Relaxed point defects in Hf4TiN5 (R-3m)

Each is one defect in a periodic cell, named by the atoms that it adds and removes. Nearby atoms may have rearranged, and its site needn't be the most stable one. Unless it was free, the lattice is the bulk crystal's, which may come from another functional.

One interstitial Se atom (Hf36N45SeTi9), relaxed in r2SCAN with the lattice free:
91
Lattice="4.8109 8.3338 -0.0014 4.8109 -8.3338 0.0014 0 7.4099 -12.9272" pbc="T T T"
Se 3.208 5.559 -12.397
N 4.827 2.732 -11.725
N 6.456 5.556 -11.73
N 8.019 8.324 -11.727
N 1.581 8.367 -11.731
N 4.835 8.367 -11.731
N 3.208 11.112 -11.71
N 6.401 11.066 -11.726
N 4.771 13.889 -11.731
Hf 4.825 0.931 -10.472
Hf 6.432 3.688 -10.456
Hf 8.019 6.46 -10.472
Hf 3.208 9.279 -10.456
Hf 6.402 9.265 -10.473
Hf 4.795 12.022 -10.457
Hf 3.208 3.617 -10.437
Hf 1.535 6.524 -10.441
Hf 4.881 6.524 -10.441
N 3.208 5.553 -9.918
N 4.796 -0.921 -9.141
N 3.208 1.829 -9.132
N 6.417 1.852 -9.108
N 8.019 4.623 -9.107
N 6.432 7.412 -9.143
N 4.81 10.186 -9.109
N 1.345 4.476 -9.014
N 5.071 4.476 -9.014
N 3.208 7.704 -9.027
Hf 3.208 5.553 -7.893
Hf 4.806 -2.76 -7.769
Hf 3.208 -0.012 -7.766
Hf 6.396 -0.01 -7.778
Hf 1.62 2.764 -7.777
Hf 4.796 2.764 -7.777
Hf 8.019 2.773 -7.782
Hf 6.421 5.574 -7.77
Hf 4.831 8.324 -7.779
N 4.837 0.933 -6.491
N 3.208 3.731 -6.509
N 6.435 3.698 -6.483
N 9.603 3.698 -6.483
N 1.627 6.47 -6.496
N 4.789 6.47 -6.496
N 8.019 6.451 -6.481
N 3.208 9.27 -6.499
N 6.39 9.267 -6.492
Hf 4.771 -0.924 -5.173
Hf 3.208 1.831 -5.202
Hf 6.414 1.844 -5.185
Hf 1.601 4.623 -5.21
Hf 4.815 4.623 -5.21
Hf 3.208 7.423 -5.223
Hf 6.456 7.41 -5.174
Hf 4.813 10.178 -5.187
Hf 8.019 4.659 -5.148
N 6.424 -0.015 -3.887
N 1.621 2.795 -3.901
N 4.795 2.795 -3.901
N 8.019 2.776 -3.898
N 3.208 5.553 -3.908
N 4.803 8.319 -3.888
N 4.783 -2.755 -3.815
N 3.208 -0.05 -3.796
N 6.445 5.579 -3.817
Hf 4.814 -4.672 -2.586
Hf 6.446 -1.836 -2.587
Hf 1.577 0.949 -2.609
Hf 4.84 0.949 -2.609
Hf 3.208 3.705 -2.582
Hf 6.414 3.661 -2.587
Hf 4.781 6.498 -2.589
Hf 8.019 0.926 -2.529
Hf 3.208 -1.856 -2.273
N 3.208 -3.87 -1.353
N 6.472 -3.737 -1.355
N 1.463 -0.829 -1.365
N 4.953 -0.829 -1.365
N 3.208 1.918 -1.357
N 4.756 4.597 -1.357
N 4.816 -6.483 -1.276
N 8.019 -0.933 -1.286
N 6.411 1.851 -1.277
Ti 6.466 0.019 -0.109
Ti 9.572 0.019 -0.109
Ti 8.019 2.744 -0.086
Ti 1.592 2.765 -0.067
Ti 4.824 2.765 -0.067
Ti 3.208 5.582 -0.074
Ti 5.2 -3.021 -0.012
Ti 3.208 0.459 -0.017
Ti 6.027 5.313 -0.013
